Relaxed structures: Fddd SrN6(113) on I-42d CuGaSe2(101)

1 cell of SrN6(113) on 2 of CuGaSe2(101), with [1-10] along [11-1]; the film is strained by +4.2% and +1.9% in the plane and −0.5% along its normal. The learned potential PET-MAD placed the film on the substrate, for up to three pairs of terminations. DFT then relaxed up to 6 Å on each side of the interface, with the rest of the substrate held and the rest of the film rigid, and the same atoms of each slab alone.

The interface (20 Cu, 20 Ga, 72 N, 40 Se and 12 Sr atoms), relaxed in r2SCAN+rVV10:
164
Lattice="-2.7971 6.1885 0 -8.3915 -6.1885 0 0 0 56" pbc="T T F"
Se -9.774 -0.883 6.814
Se -4.179 -0.883 6.814
Se -7.077 -3.274 7.825
Se -4.28 2.914 7.825
Ga -8.784 0.838 8.002
Ga -3.19 0.838 8.002
Ga -5.606 -1.532 8.599
Ga -2.809 4.657 8.599
Se -6.907 0.423 9.378
Se -1.313 0.423 9.378
Cu -8.279 -3.852 9.818
Cu -5.482 2.336 9.818
Se -9.787 -2.083 10.515
Se -4.193 -2.083 10.515
Cu -8.424 -0.21 11.131
Cu -2.83 -0.21 11.131
Se -6.998 -4.522 11.749
Se -4.201 1.666 11.749
Ga -5.594 -2.662 12.39
Ga -2.797 3.527 12.39
Se -7.014 -0.798 13.014
Se -1.42 -0.798 13.014
Ga -8.392 -5.124 13.638
Ga -5.594 1.065 13.638
Se -6.993 2.938 14.281
Se -1.399 2.938 14.281
Cu -8.392 -1.397 14.886
Cu -2.797 -1.397 14.886
Se -9.768 0.466 15.509
Se -4.174 0.466 15.509
Cu -5.594 -3.859 16.133
Cu -2.797 2.329 16.133
Se -6.993 -2.006 16.738
Se -4.196 4.183 16.738
Ga -5.594 -0.133 17.381
Ga -2.797 6.055 17.381
Se -7.014 1.73 18.005
Se -1.42 1.73 18.005
Ga -8.392 -2.595 18.628
Ga -5.594 3.593 18.628
Se -9.79 -0.722 19.271
Se -4.196 -0.722 19.271
Cu -8.392 1.131 19.876
Cu -2.797 1.131 19.876
Se -6.971 -3.194 20.5
Se -4.174 2.994 20.5
Cu -5.594 -1.331 21.123
Cu -2.797 4.858 21.123
Se -6.993 0.523 21.728
Se -1.399 0.523 21.728
Ga -8.392 -3.793 22.371
Ga -5.594 2.396 22.371
Se -9.812 -1.93 22.995
Se -4.217 -1.93 22.995
Ga -8.392 -0.066 23.619
Ga -2.797 -0.066 23.619
Se -6.993 -4.382 24.262
Se -4.196 1.806 24.262
Cu -5.594 -2.529 24.866
Cu -2.797 3.66 24.866
Se -6.971 -0.665 25.49
Se -1.377 -0.665 25.49
Cu -8.402 -4.994 26.101
Cu -5.577 1.181 26.133
Se -9.754 -3.113 26.688
Se -6.969 3.063 26.7
Ga -8.343 -1.265 27.396
Ga -2.819 -1.238 27.351
Se -9.719 0.665 27.899
Se -4.237 0.602 28.044
Ga -5.555 -3.642 28.619
Ga -2.686 2.392 28.591
Se -4.044 4.376 29.157
Se -6.923 -1.746 29.299
Cu -0.308 0.376 29.328
Cu -5.625 0.262 29.981
Cu -5.71 3.463 30.432
Se -7.298 1.828 30.591
Se -1.565 1.851 30.597
Cu -8.643 -2.43 30.758
N -4.727 0.112 31.871
N -3.865 -0.655 32.048
N -2.989 -1.452 32.169
N -9.003 -1.129 32.194
Sr -3.258 5.628 32.626
N -7.526 -4.537 32.935
N -8.222 -0.573 32.88
N -6.695 -3.789 33.243
N -3.467 2.988 33.346
Sr -6.137 2.299 33.432
N -5.848 -3.021 33.552
N -7.474 -0.023 33.592
N -2.753 2.101 33.634
N -2.061 1.204 33.929
N -10.591 -0.645 35.078
N -9.759 -1.463 35.19
N -8.918 -2.276 35.276
N -3.538 -2.043 35.297
N -5.1 0.952 35.478
Sr -6.285 -1.463 35.598
N -2.779 -1.482 35.994
N -4.284 1.554 36.069
Sr -0.765 1.466 36.285
N -6.44 -4.089 36.459
N -3.462 2.166 36.635
N -2.04 -0.924 36.712
N -8.603 1.154 36.743
N -7.999 0.193 37.051
N -4.952 -1.202 37.949
N -9.539 -2.652 38.203
N -4.462 -2.224 38.239
N -8.198 -5.765 38.398
N -6.736 2.956 38.506
Sr -3.735 3.805 38.723
N -8.652 -2.488 38.956
N -10.086 0.596 39.141
Sr -6.648 0.49 39.4
N -3.633 1.343 39.631
N -7.764 -2.31 39.714
N -3.092 0.33 39.883
N -9.227 0.76 39.919
N -2.658 -0.722 40.181
N -2.409 4.071 41.08
N -6.996 2.622 41.334
N -1.918 3.049 41.37
N -5.654 -0.492 41.529
N -1.395 2.04 41.636
Sr -6.785 -3.299 41.854
N -6.108 2.785 42.087
N -4.745 -0.319 42.272
Sr -1.308 -0.425 42.531
N -9.481 0.427 42.762
N -5.22 2.963 42.844
N -8.94 -0.585 43.014
N -3.886 -0.156 43.049
N -8.506 -1.638 43.312
N -5.459 -3.033 44.21
N -7.766 2.134 44.501
N -1.631 1.202 44.637
N -3.021 4.325 44.576
N -7.158 1.172 44.788
Sr -4.312 1.863 44.929
N -9.182 -4.417 45.22
N -2.27 4.851 45.305
N -8.35 -3.863 45.829
Sr -7.218 -1.401 45.788
N -4.573 -0.605 45.949
N -3.759 -1.441 46.019
N -9.894 -0.806 46.013
N -5.748 3.905 46.121
N -3.048 2.109 47.301
N -2.373 1.206 47.615
N -6.007 -2.865 47.724
N -7.615 0.238 47.928
N -1.67 0.314 47.898
Sr -7.362 -5.162 47.953
N -6.709 0.921 48.269
N -5.161 -2.351 48.368
Sr -4.613 3.899 48.465
N -5.813 1.584 48.594
N -4.321 -1.834 48.988
N -8.871 -3.151 49.102
N -9.697 -2.339 49.107
N -2.164 4.676 49.123

The strained slab of Fddd SrN6(113) alone (72 N and 12 Sr atoms), relaxed in r2SCAN+rVV10:
84
Lattice="-2.7971 6.1885 0 -8.3915 -6.1885 0 0 0 30.24" pbc="T T F"
N -2.894 -1.328 6.665
N -3.739 -0.487 6.694
N -4.554 0.336 6.72
N -9.094 -0.978 6.764
N -7.601 -4.419 7.263
Sr -3.218 5.657 7.292
N -8.263 -0.451 7.387
N -6.711 -3.731 7.551
N -5.811 -3.018 7.848
Sr -6.061 2.348 7.81
N -3.371 3.064 7.854
N -7.423 0.071 8.037
N -2.664 2.172 8.136
N -1.985 1.269 8.438
N -3.514 -2.009 9.738
N -9.697 -1.401 9.738
N -10.531 -0.579 9.665
N -8.86 -2.22 9.786
Sr -6.226 -1.405 9.969
N -5.086 1.052 9.951
N -2.759 -1.456 10.447
N -4.257 1.627 10.549
Sr -0.734 1.529 10.817
N -6.383 -4.051 10.898
N -3.42 2.213 11.123
N -2.021 -0.904 11.172
N -8.551 1.196 11.208
N -7.955 0.237 11.54
N -4.909 -1.158 12.439
N -9.496 -2.608 12.693
N -4.418 -2.18 12.729
N -8.154 -5.721 12.888
N -6.692 2.999 12.995
Sr -3.691 3.849 13.213
N -8.608 -2.444 13.446
N -10.042 0.64 13.631
Sr -6.605 0.534 13.89
N -3.589 1.387 14.121
N -7.72 -2.266 14.203
N -3.049 0.374 14.373
N -9.184 0.803 14.408
N -2.615 -0.679 14.671
N -2.365 4.115 15.569
N -6.952 2.665 15.823
N -1.874 3.093 15.86
N -5.611 -0.448 16.018
N -1.351 2.084 16.126
Sr -6.742 -3.255 16.343
N -6.064 2.829 16.576
N -4.701 -0.275 16.761
Sr -1.264 -0.381 17.02
N -9.437 0.471 17.252
N -5.176 3.007 17.334
N -8.896 -0.541 17.503
N -3.843 -0.112 17.539
N -8.462 -1.594 17.801
N -5.415 -2.989 18.7
N -7.722 2.178 18.99
N -1.588 1.246 19.127
N -2.977 4.369 19.065
N -7.114 1.216 19.277
Sr -4.269 1.907 19.419
N -9.139 -4.373 19.709
N -2.227 4.895 19.795
N -8.306 -3.819 20.319
Sr -7.175 -1.357 20.278
N -4.529 -0.561 20.438
N -3.715 -1.397 20.508
N -9.85 -0.762 20.502
N -5.704 3.949 20.611
N -3.004 2.153 21.791
N -2.329 1.25 22.104
N -5.963 -2.821 22.214
Sr -7.318 -5.118 22.443
N -7.571 0.282 22.418
N -1.627 0.358 22.387
N -6.665 0.965 22.758
N -5.117 -2.307 22.858
Sr -4.569 3.943 22.954
N -5.77 1.627 23.084
N -4.278 -1.79 23.477
N -8.827 -3.107 23.592
N -9.653 -2.295 23.597
N -10.512 -1.469 23.612

The interface (20 Cu, 20 Ga, 72 N, 40 Se and 12 Sr atoms), relaxed in r2SCAN+rVV10:
164
Lattice="-2.7971 6.1885 0 -8.3915 -6.1885 0 0 0 56" pbc="T T F"
Se -7.374 1.667 6.755
Se -1.78 1.667 6.755
Cu -8.472 -5.806 7.446
Cu -5.675 0.382 7.446
Cu -8.714 -3.24 8.041
Cu -5.917 2.949 8.041
Se -9.686 -0.962 8.338
Se -4.092 -0.962 8.338
Ga -8.307 1.01 8.847
Ga -2.712 1.01 8.847
Se -6.971 -3.348 9.592
Se -4.174 2.841 9.592
Ga -5.59 -1.436 10.188
Ga -2.793 4.752 10.188
Se -6.996 0.419 10.827
Se -1.402 0.419 10.827
Cu -8.397 -3.923 11.43
Cu -5.6 2.265 11.43
Se -9.768 -2.063 12.054
Se -4.174 -2.063 12.054
Cu -8.392 -0.199 12.677
Cu -2.797 -0.199 12.677
Se -6.993 -4.535 13.282
Se -4.196 1.654 13.282
Ga -5.594 -2.662 13.925
Ga -2.797 3.527 13.925
Se -7.014 -0.798 14.549
Se -1.42 -0.798 14.549
Ga -8.392 -5.124 15.173
Ga -5.594 1.065 15.173
Se -6.993 2.938 15.816
Se -1.399 2.938 15.816
Cu -8.392 -1.397 16.42
Cu -2.797 -1.397 16.42
Se -9.768 0.466 17.044
Se -4.174 0.466 17.044
Cu -5.594 -3.859 17.668
Cu -2.797 2.329 17.668
Se -6.993 -2.006 18.272
Se -4.196 4.183 18.272
Ga -5.594 -0.133 18.915
Ga -2.797 6.055 18.915
Se -7.014 1.73 19.539
Se -1.42 1.73 19.539
Ga -8.392 -2.595 20.163
Ga -5.594 3.593 20.163
Se -9.79 -0.722 20.806
Se -4.196 -0.722 20.806
Cu -8.392 1.131 21.41
Cu -2.797 1.131 21.41
Se -6.971 -3.194 22.034
Se -4.174 2.994 22.034
Cu -5.594 -1.331 22.658
Cu -2.797 4.858 22.658
Se -6.993 0.523 23.262
Se -1.399 0.523 23.262
Ga -8.392 -3.793 23.905
Ga -5.594 2.396 23.905
Se -9.812 -1.93 24.529
Se -4.217 -1.93 24.529
Ga -8.392 -0.066 25.153
Ga -2.797 -0.066 25.153
Se -6.996 -4.39 25.806
Se -4.211 1.782 25.817
Cu -5.612 -2.525 26.392
Cu -2.819 3.645 26.381
Se -6.987 -0.657 27.029
Se -1.347 -0.643 26.997
Cu -8.337 -5.007 27.712
Cu -5.503 1.108 27.75
Se -6.902 3.038 28.155
Se -1.39 3.036 28.21
Ga -2.735 -1.252 28.877
Ga -8.474 -1.211 28.856
Se -4.197 0.501 29.677
Se -9.823 0.642 29.663
Ga -5.671 -3.557 29.876
Ga -2.906 2.508 29.989
Se -7.077 -1.826 30.668
Se -4.208 4.318 30.715
N -1.869 2.079 31.778
N -7.739 2.539 31.825
N -6.88 1.761 32.164
N -6.074 1.041 32.522
N -2.606 1.686 32.632
Sr -7.634 -4.335 32.721
Sr -4.76 -1.153 33.225
N -3.312 1.297 33.46
N -0.433 -0.278 33.565
N -7.399 -1.78 33.724
N -1.354 -0.972 33.682
N -8.079 -0.829 33.803
N -5.076 4.496 33.807
N -8.736 0.139 33.909
N -4.551 -3.07 35.084
N -8.672 -4.16 35.207
N -9.553 -3.392 35.245
N -2.047 3.569 35.263
N -5.582 0.164 35.484
Sr -4.599 2.664 35.607
N -5.299 -3.501 35.883
N -6.47 -0.313 36.089
Sr -10.14 -0.164 36.252
N -1.631 -0.842 36.59
N -6.026 -3.938 36.69
N -7.362 -0.8 36.67
N -2.264 0.121 36.798
N -2.864 1.107 37.041
N -5.911 2.502 37.939
N -9.716 -2.237 38.193
N -6.402 3.524 38.23
N -8.26 -5.311 38.388
N -4.128 -1.656 38.496
Sr -7.129 -2.505 38.713
N -2.212 3.788 38.946
N -0.777 0.704 39.131
Sr -4.215 0.81 39.39
N -7.23 -0.043 39.621
N -3.1 3.61 39.704
N -1.636 0.54 39.909
N -7.771 0.97 39.873
N -8.205 2.022 40.171
N -8.455 -2.771 41.07
N -3.868 -1.322 41.324
N -8.945 -1.749 41.36
N -5.209 1.792 41.519
N -9.468 -0.74 41.626
Sr -4.078 4.598 41.844
N -4.755 -1.485 42.077
N -6.118 1.619 42.262
Sr -6.759 -4.463 42.521
N -5.643 -1.663 42.834
N -1.383 0.873 42.752
N -6.977 1.456 43.039
N -1.923 1.885 43.004
N -2.357 2.938 43.302
N -2.607 -1.856 44.2
N -3.097 -0.834 44.491
N -7.843 -3.025 44.566
N -9.232 0.098 44.627
N -3.705 0.128 44.778
Sr -6.551 -0.563 44.919
N -10.073 -0.472 45.21
N -8.593 -3.551 45.295
Sr -3.645 2.701 45.778
N -2.514 5.163 45.819
N -6.29 1.905 45.939
N -0.97 2.106 46.003
N -7.105 2.741 46.008
N -5.115 -2.605 46.111
N -7.816 -0.809 47.291
N -8.49 0.094 47.605
N -4.856 4.165 47.714
Sr -0.704 0.274 47.943
N -9.193 0.986 47.888
N -3.249 1.062 47.918
N -4.155 0.379 48.259
N -5.703 3.651 48.358
Sr -6.251 -2.599 48.455
N -5.05 -0.284 48.584
N -6.542 3.134 48.978
N -8.7 -3.376 49.113
N -9.558 -2.549 49.097
N -10.384 -1.738 49.092
